Relaxed structures: amorphous C65B26N9 at 3.010 g/cm³

A learned potential made each cell by melting and quenching, and DFT then relaxed it at 0 K.

A cell of the glass, at a fixed density (B25C63N9), relaxed in r2SCAN+rVV10:
97
Lattice="8.6001 0 0 0 8.6001 0 0 0 8.6001" pbc="T T T"
C 1.579 0.308 0.074
B 6.789 2.314 0.104
B 4.28 7.419 0.077
C 0.148 0.656 0.334
N 7.292 5.109 0.341
C 0.266 3.271 0.428
C 2.494 1.493 0.468
B 2.044 3.004 0.547
C 6.403 3.813 0.57
C 5.062 4.385 0.637
C 5.731 7.446 0.611
C 8.305 1.978 0.811
B 1.28 6.085 0.76
C 2.935 6.368 0.84
C 1.823 7.516 0.946
B 6.614 6.284 1.091
B 4.683 2.075 1.22
N 6.047 1.536 1.334
C 8.22 4.323 1.282
B 5.871 0.046 1.545
N 2.708 3.597 1.635
C 4.912 5.107 1.77
C 2.835 1.387 1.904
C 0.658 5.168 1.937
C 3.826 6.006 1.932
C 7.021 3.734 2.016
B 7.253 2.164 2.17
C 3.605 2.619 2.311
C 1.681 7.864 2.395
B 1.849 4.275 2.52
N 7.095 6.329 2.461
C 2.313 0.53 2.746
B 6.13 4.889 2.722
C 8.465 5.918 2.932
N 5.785 8.403 2.919
B 0.421 7.352 3.108
C 3.73 6.535 3.207
C 2.615 7.248 3.477
B 6.38 7.234 3.464
N 7.375 1.499 3.645
B 6.056 0.778 3.916
C 3.623 3.026 3.854
C 2.261 3.785 3.958
B 8.503 0.747 4.207
C 5.768 5.199 4.187
B 2.435 0.729 4.256
C 8.36 5.194 4.292
C 4.739 6.339 4.265
B 1.086 2.914 4.398
C 8.472 7.863 4.442
N 1.087 1.456 4.595
C 8.415 3.733 4.645
B 4.866 3.856 4.625
C 3.653 1.648 4.733
B 7.281 2.598 4.744
C 2.138 5.016 4.806
C 7.169 7.233 4.795
C 2.327 7.795 4.793
C 0.997 5.735 4.929
C 5.141 1.325 4.969
C 7.103 5.617 4.988
C 5.798 2.737 5.091
C 0.996 7.244 5.247
C 4.591 7.045 5.464
B 3.311 5.386 5.69
N 4.38 4.469 5.931
C 3.295 7.611 5.9
C 7.897 3.633 6.017
C 3.243 1.689 6.187
B 6.874 7.348 6.245
B 0.861 1.498 6.299
C 5.526 2.048 6.354
C 7.964 2.23 6.39
C 7.13 4.878 6.384
N 2.019 2.382 6.454
C 5.495 6.853 6.565
C 3.1 0.216 6.762
B 5.533 5.198 6.801
C 2.939 6.366 6.84
C 0.843 7.48 6.756
C 1.568 0.163 7.136
C 6.756 1.728 7.148
C 4.249 2.336 7.117
C 3.823 3.788 7.149
B 2.247 3.492 7.184
C 1.583 6.301 7.163
C 8.05 7.317 7.325
C 6.735 0.385 7.615
B 7.932 5.635 7.648
B 5.513 8.047 7.638
C 4.069 0.145 7.921
C 4.465 4.82 8.045
C 0.895 5.383 7.962
C 1.136 3.937 8.111
C 3.668 6.111 8.138
C 7.873 8.469 8.278
C 3.983 1.559 8.468

A cell of the glass, at a fixed density (B27C67N9), relaxed in r2SCAN+rVV10:
103
Lattice="8.77 0 0 0 8.77 0 0 0 8.77" pbc="T T T"
B 0.669 0.068 0.125
C 0.397 4.993 0.147
C 4.421 1.007 0.173
C 0.932 7.335 0.153
C 5.964 1.081 0.305
C 3.043 5.042 0.288
B 3.965 8.176 0.344
C 8.526 6.436 0.371
C 3.584 2.193 0.552
B 6.672 2.529 0.573
C 5.546 3.621 0.578
N 5.491 7.695 0.788
N 0.948 2.707 1
N 8.648 0.502 1.22
B 2.232 1.934 1.185
C 6.262 0.079 1.385
C 0.571 4.164 1.426
B 4.343 3.341 1.499
B 1.628 7.258 1.554
N 3.115 7.34 1.6
C 3.199 4.616 1.679
B 3.916 6.046 1.721
C 5.408 6.593 1.795
C 8.031 6.857 1.774
C 7.697 8.409 1.829
B 8.738 1.821 1.909
N 7.403 2.554 1.974
C 2.362 0.818 2.193
B 6.757 6.005 2.159
B 3.507 8.616 2.22
B 7.994 3.898 2.257
B 1.851 4.22 2.397
C 0.534 6.891 2.63
C 5.987 0.527 2.778
C 4.983 2.913 2.944
N 6.803 4.812 2.94
B 6.387 2.1 3.013
C 4.694 8.759 3.231
B 5.259 7.218 3.261
C 7.385 8.718 3.328
C 1.777 0.966 3.405
C 0.496 1.653 3.471
B 5.705 4.039 3.608
C 8.051 4.532 3.675
B 0.357 5.637 3.734
C 4.117 2.279 3.894
C 1.786 3.723 3.948
C 0.197 7.193 4.033
C 4.01 0.94 4.106
C 8.18 0.926 4.221
C 0.679 2.824 4.445
B 7.301 7.489 4.392
C 1.584 5.144 4.53
C 5.918 6.694 4.503
C 2.631 0.697 4.618
C 7.217 2.155 4.581
B 3.09 3.116 4.665
C 8.134 3.493 4.743
B 3.004 5.688 4.723
N 3.369 7.029 4.857
C 5.328 4.231 5.161
N 3.844 4.487 5.167
B 4.746 7.418 5.19
C 0.983 7.75 5.284
C 2.47 8.133 5.298
C 8.705 0.13 5.52
B 6.073 5.541 5.499
C 2.421 1.815 5.699
C 6.288 1.894 5.655
C 1.037 2.292 5.83
C 1.043 5.223 5.948
C 7.493 8.082 5.882
C 5.435 2.964 6.041
C 8.549 4.276 6.162
B 6.206 0.44 6.32
C 4.785 8.428 6.329
C 0.764 6.702 6.434
C 0.237 1.163 6.524
B 3.346 3.982 6.48
B 7.395 5.403 6.515
C 8.026 6.874 6.669
C 3.212 8.537 6.667
C 4.383 2.909 6.947
C 0.919 3.346 6.913
C 1.929 4.457 6.945
C 2.679 1.141 7.078
C 5.266 7.274 7.152
B 7.719 1.426 7.419
C 4.179 6.549 7.597
C 3.054 7.451 7.683
C 1.217 1.041 7.766
C 1.692 6.779 7.794
C 6.671 0.39 7.929
C 3.787 1.884 7.851
B 7.994 4.177 7.978
C 6.763 5.162 8.019
C 7.395 6.581 8.103
N 7.741 2.69 8.214
C 1.79 5.278 8.236
C 6.326 7.627 8.155
B 0.635 2.48 8.264
C 4.254 5.414 8.41
C 5.519 4.734 8.55

A cell of the glass, at a fixed density (B25C63N9), relaxed in r2SCAN+rVV10:
97
Lattice="8.6001 0 0 0 8.6001 0 0 0 8.6001" pbc="T T T"
C 2.297 8.173 0.045
C 4.457 0.726 0.132
C 6.603 2.099 0.12
C 8.538 4.255 0.067
C 0.72 5.46 0.129
B 7.219 8.182 0.362
C 8.136 1.802 0.479
C 4.465 4.865 0.465
C 3.698 7.976 0.463
C 5.762 0.978 0.617
B 7.037 6.073 0.617
B 6.37 3.515 0.753
C 2.753 2.627 0.852
B 1.05 8.561 0.92
C 3.036 5.082 0.992
C 8.561 6.343 0.966
B 3.9 1.799 1.135
C 6.348 0.098 1.607
B 0.231 4.756 1.68
B 5.289 5.013 1.75
C 2.665 3.738 1.766
N 6.253 6.073 1.947
C 3.976 7.397 1.879
B 5.542 7.359 1.937
B 8.417 1.672 2.101
C 2.991 6.227 2.096
N 0.935 0.549 2.228
C 6.255 3.644 2.221
B 0.391 6.774 2.344
C 1.315 3.966 2.495
C 6.909 1.069 2.633
C 4.371 2.022 2.552
C 7.635 4.162 2.601
C 1.789 6.861 2.823
C 0.083 3.032 2.905
C 3.736 3.382 2.851
B 5.925 2.295 2.954
C 4.89 4.314 2.968
C 3.855 8.19 3.132
B 7.14 5.519 3.254
N 7.926 6.803 3.347
B 1.572 8.393 3.305
C 4.005 0.913 3.38
C 2.503 5.807 3.535
C 1.844 4.481 3.813
C 7.155 0.443 3.877
C 7.097 7.637 3.867
C 2.958 3.463 4.095
C 0.094 2.855 4.397
C 5.315 4.378 4.393
C 4.154 7.389 4.383
C 5.947 2.853 4.467
N 6.289 5.489 4.556
B 5.778 7.009 4.554
C 3.254 6.148 4.737
N 1.354 0.192 4.766
C 3.968 1.234 4.815
B 1.047 1.636 4.955
C 2.961 2.389 4.958
C 7.318 2.561 5.045
B 0.783 4.203 4.979
C 7.376 1.047 5.065
B 4.021 4.809 5.237
C 5.083 2.046 5.34
C 3.85 8.419 5.495
N 8.576 5.364 5.558
B 8.526 0.272 5.749
B 7.074 5.451 5.945
C 0.657 6.405 5.941
C 2.185 6.53 5.919
B 2.372 8.144 5.906
C 1.999 2.292 6.009
N 5.948 7.554 5.958
N 1.362 3.61 6.294
C 7.339 2.973 6.479
C 8.417 7.453 6.518
C 4.831 7.972 6.524
C 5.135 2.029 6.695
C 3.747 4.732 6.769
C 6.977 6.948 6.751
B 0.134 3.141 6.994
C 2.703 5.783 7.119
C 0.409 0.087 7.226
B 6.392 4.45 7.219
C 1.91 0.113 7.32
C 2.442 1.623 7.272
C 6.355 2.403 7.293
B 2.352 4.099 7.316
B 3.99 1.501 7.509
C 4.826 4.645 7.756
B 4.877 7.58 8.009
C 6.418 7.137 8.162
C 1.973 2.65 8.316
C 0.438 2.833 8.417
C 2.124 5.345 8.39
C 8.45 0.391 8.576
N 7.117 4.569 8.572

A cell of the glass, at a fixed density (B27C67N9), relaxed in r2SCAN+rVV10:
103
Lattice="8.77 0 0 0 8.77 0 0 0 8.77" pbc="T T T"
N 5.106 0.1 0.126
B 6.35 2.871 0.077
C 2.761 6.428 0.058
N 1.026 2.838 0.156
C 4.497 1.445 0.442
N 7.565 3.492 0.356
C 0.981 0.356 0.5
C 0.305 6.62 0.491
B 3.67 4.435 0.585
C 4.087 5.912 0.571
C 6.625 6.763 0.827
B 6.121 8.248 0.797
B 2.479 8.734 0.937
C 5.539 2.264 1.131
C 1.659 6.498 1.167
C 7.992 6.846 1.275
C 3.326 1.266 1.459
B 7.789 4.265 1.547
C 0.233 0.752 1.655
B 1.227 3.029 1.69
B 5.211 3.624 1.717
N 6.664 0.177 1.92
C 3.683 3.747 1.902
C 4.46 6.209 2.008
C 2.206 7.649 2.028
C 6.323 4.647 2.09
C 5.929 6.131 2.122
B 6.318 1.554 2.196
C 2.738 2.593 2.17
C 0.444 4.355 2.211
C 0.383 1.903 2.334
C 1.271 5.609 2.353
B 7.985 8.724 2.594
B 4.166 0.805 2.672
C 8.035 7.171 2.669
B 5.593 0.107 2.984
B 3.795 4.854 2.99
B 3.439 6.83 3.022
C 1.46 7.798 3.189
N 2.402 5.387 3.276
C 0.521 6.644 3.284
C 6.628 6.739 3.356
B 6.707 4.4 3.54
C 6.579 1.666 3.699
C 2.725 2.28 3.746
B 0.405 4.024 3.706
C 0.162 1.835 3.852
C 7.847 0.824 4.013
N 3.875 1.355 4
C 5.65 7.782 4.064
C 6.737 3.075 4.237
C 1.54 1.424 4.346
C 1.797 4.555 4.295
C 7.085 5.682 4.291
C 1.75 8.649 4.311
C 4.108 7.418 4.355
C 8.225 3.188 4.6
C 4.214 4.263 4.593
C 2.816 3.502 4.716
B 3.306 8.766 4.696
B 5.208 1.77 4.761
B 0.064 6.224 4.775
C 5.401 3.319 5.13
B 7.758 8.493 5.079
N 1.283 5.336 5.424
C 6.274 8.219 5.417
N 8.679 7.498 5.591
C 4.167 5.251 5.694
B 6.832 5.884 5.739
C 3.912 6.618 5.673
B 1.25 7.957 5.675
C 1.797 1.6 5.806
C 5.692 0.752 6.037
C 2.25 2.999 6.094
C 8.261 3.515 6.092
C 2.951 0.517 6.179
B 2.385 6.112 6.225
N 6.236 7.089 6.312
B 0.95 4.09 6.398
C 5.738 3.82 6.568
C 7.135 4.53 6.577
B 0.511 1.29 6.701
C 6.586 1.649 6.821
C 4.297 0.714 6.857
C 8.02 2.132 6.905
B 4.918 7.069 6.988
C 4.617 4.731 7.054
C 2.141 8.389 7.139
C 3.066 2.822 7.42
C 5.716 2.599 7.476
C 4.335 1.975 7.699
C 1.052 4.972 7.659
C 2.403 5.441 7.717
C 1.097 0.501 7.826
C 7.475 5.344 7.771
C 4.376 8.283 7.824
C 3.4 4.194 7.852
C 0.024 5.735 8.141
C 5.04 5.814 8.111
B 1.901 2.073 8.178
C 2.975 7.911 8.331
B 8.5 2.781 8.368
C 6.387 5.96 8.435

A cell of the glass, at a fixed density (B25C63N9), relaxed in r2SCAN+rVV10:
97
Lattice="8.6001 0 0 0 8.6001 0 0 0 8.6001" pbc="T T T"
B 1.732 0.049 0.08
C 5.95 4.362 0.091
C 3.161 6.63 0.079
C 7.298 4.552 0.238
C 6.756 7.311 0.345
B 3.168 1.826 0.528
C 4.252 7.629 0.526
C 1.948 2.765 0.736
C 5.225 3.274 0.844
C 5.433 6.727 0.796
C 8.284 0.657 0.914
C 8.196 3.534 0.861
C 0.74 5.75 1.16
C 7.299 8.352 1.162
B 2.64 5.815 1.434
C 6.121 2.31 1.531
C 7.468 2.493 1.608
C 2.098 8.205 1.677
C 3.683 8.29 1.734
C 1.885 3.684 1.803
C 0.497 4.392 1.811
C 3.793 1.215 1.87
C 1.521 6.78 2.004
C 8.524 1.537 2.094
C 4.573 3.891 2.17
C 3.13 4.514 2.291
C 5.512 6.432 2.321
C 5.178 1.588 2.459
B 1.256 2.281 2.632
C 6.979 8.437 2.598
B 5.692 4.959 2.686
C 1.918 0.377 2.929
B 4.456 7.741 3.038
C 2.809 1.424 3.072
C 6.378 7.26 3.078
C 5.624 0.398 3.316
B 8.176 0.592 3.263
C 4.85 2.816 3.344
B 8.556 4.386 3.327
C 1.045 6.859 3.391
C 6.886 4.525 3.669
C 3.163 4.84 3.837
C 0.913 8.339 3.76
C 0.562 2.962 3.993
C 0.481 5.757 4.028
B 3.589 2.258 4.222
C 6.084 3.233 4.236
N 3.783 7.119 4.206
B 2.488 6.154 4.342
B 4.468 5.722 4.369
C 6.747 7.06 4.422
C 8.219 1.899 4.564
C 6.842 2.015 4.591
C 6.137 0.705 4.821
C 2.878 3.688 4.75
C 6.956 5.682 4.819
C 1.631 3.032 4.942
C 6.939 8.117 5.234
C 0.958 8.53 5.204
C 8.491 5.974 5.357
C 5.613 5.473 5.574
B 3.507 7.527 5.613
C 3.968 1.711 5.71
B 5.744 3.902 5.709
C 0.313 1.226 5.752
N 2.6 6.272 5.914
N 2.283 8.449 5.89
B 5.072 0.677 6.028
C 0.33 7.331 5.961
C 1.443 2.192 6.119
N 3.496 3.925 6.054
B 0.203 4.921 6.405
B 2.639 1.21 6.538
C 4.133 2.867 6.566
N 8.113 3.749 6.62
C 1.733 7.236 6.615
N 4.626 7.836 6.559
C 7.717 7.962 6.59
B 2.882 5.038 6.827
B 5.578 6.495 6.841
B 6.819 3.249 6.889
C 8.088 0.793 7.014
B 0.838 3.254 7.203
B 6.773 1.633 7.334
N 1.442 4.715 7.267
C 6.981 7.038 7.54
N 5.437 1.174 7.698
B 4.36 0 7.904
N 3.007 0.839 7.996
B 4.728 2.487 8.004
C 3.807 5.56 8.007
C 1.856 7.162 8.054
C 0.363 1.035 8.322
B 1.011 5.842 8.274
C 5.14 5.554 8.411
C 0.698 2.583 8.588
B 7.858 5.962 8.579

A cell of the glass, at a fixed density (B27C67N9), relaxed in r2SCAN+rVV10:
103
Lattice="8.77 0 0 0 8.77 0 0 0 8.77" pbc="T T T"
B 2.677 7.274 0.136
C 0.095 4.352 0.305
C 6.063 4.976 0.329
C 4.665 0.01 0.4
N 7.983 7.902 0.36
C 1.805 2.983 0.533
B 6.716 1.415 0.617
C 4.083 7.564 0.646
B 0.197 6.75 0.728
B 8.363 1.909 0.763
C 7.419 4.339 1.048
C 5.813 0.231 1.135
C 0.872 0.87 1.094
C 3.627 4.32 1.104
C 2.45 5.184 1.081
C 1.893 1.776 1.239
C 1.295 4.234 1.281
C 4.964 5.174 1.34
C 1.59 7.304 1.346
C 4.802 6.796 1.623
B 7.454 2.898 1.738
B 7.564 7.722 1.934
C 2.414 6.249 2.126
C 5.961 7.861 2.128
C 1.158 8.559 2.065
C 2.868 1.406 2.175
B 7.82 5.056 2.346
N 8.246 6.362 2.264
C 3.982 2.185 2.487
C 3.625 3.633 2.496
C 1.095 4.199 2.805
C 4.886 4.487 2.818
C 3.74 6.748 2.753
C 2.252 0.349 2.927
C 8.665 8.442 2.89
C 5.261 2.007 3.126
B 5.958 3.376 3.204
B 1.607 5.655 3.229
C 7.451 2.983 3.299
C 2.299 3.55 3.353
C 8.425 4.13 3.435
B 3.224 8.059 3.522
C 6.214 1.026 3.568
C 4.591 5.751 3.555
B 8.679 7.047 3.589
C 5.77 8.371 3.654
C 8.633 0.669 4.019
C 7.474 1.678 4.055
C 1.372 1.084 4.178
N 4.414 8.75 4.246
N 1.345 6.485 4.384
B 2.051 2.593 4.533
C 5.562 5.992 4.466
B 4.615 1.481 4.677
C 6.259 7.319 4.725
C 2.353 7.522 4.725
C 7.758 7.179 4.868
B 8.58 4.347 5.012
C 1.823 0.161 5.282
C 8.279 8.54 5.287
C 3.325 2.085 5.45
C 1.314 4.014 5.393
C 7.149 1.919 5.572
C 5.748 5.024 5.613
B 1.069 5.53 5.551
N 3.357 7.046 5.624
B 4.308 8.1 5.59
C 5.062 3.651 5.741
C 5.676 2.111 5.8
B 8.195 6.053 5.883
B 7.21 4.711 5.978
C 2.868 0.82 6.064
C 5.66 7.661 6.133
C 3.824 3.288 6.193
C 0.706 8.617 6.173
C 7.54 0.613 6.289
B 7.994 3.06 6.296
B 1.6 3.243 6.634
B 3.785 6.161 6.598
C 5.34 6.244 6.814
C 0.645 6.252 7.001
C 1.202 7.559 7.015
C 6.436 8.646 7.034
C 0.441 2.378 7.147
C 0.051 0.885 7.161
B 5.502 1.249 7.218
C 3.01 0.347 7.338
C 2.95 3.814 7.308
N 7.21 3.942 7.253
C 2.975 5.249 7.475
B 7.587 5.55 7.467
N 2.247 8.048 7.747
C 4.136 0.817 8.091
C 6.256 6.168 8.055
B 6.835 7.63 8.222
B 6.287 3.696 8.286
C 0.11 5.645 8.338
B 4.314 2.212 8.618
N 5.807 2.336 8.572
C 0.439 2.933 8.568
N 2.617 5.813 8.579
B 8.555 0.458 8.697
C 3.244 3.308 8.75
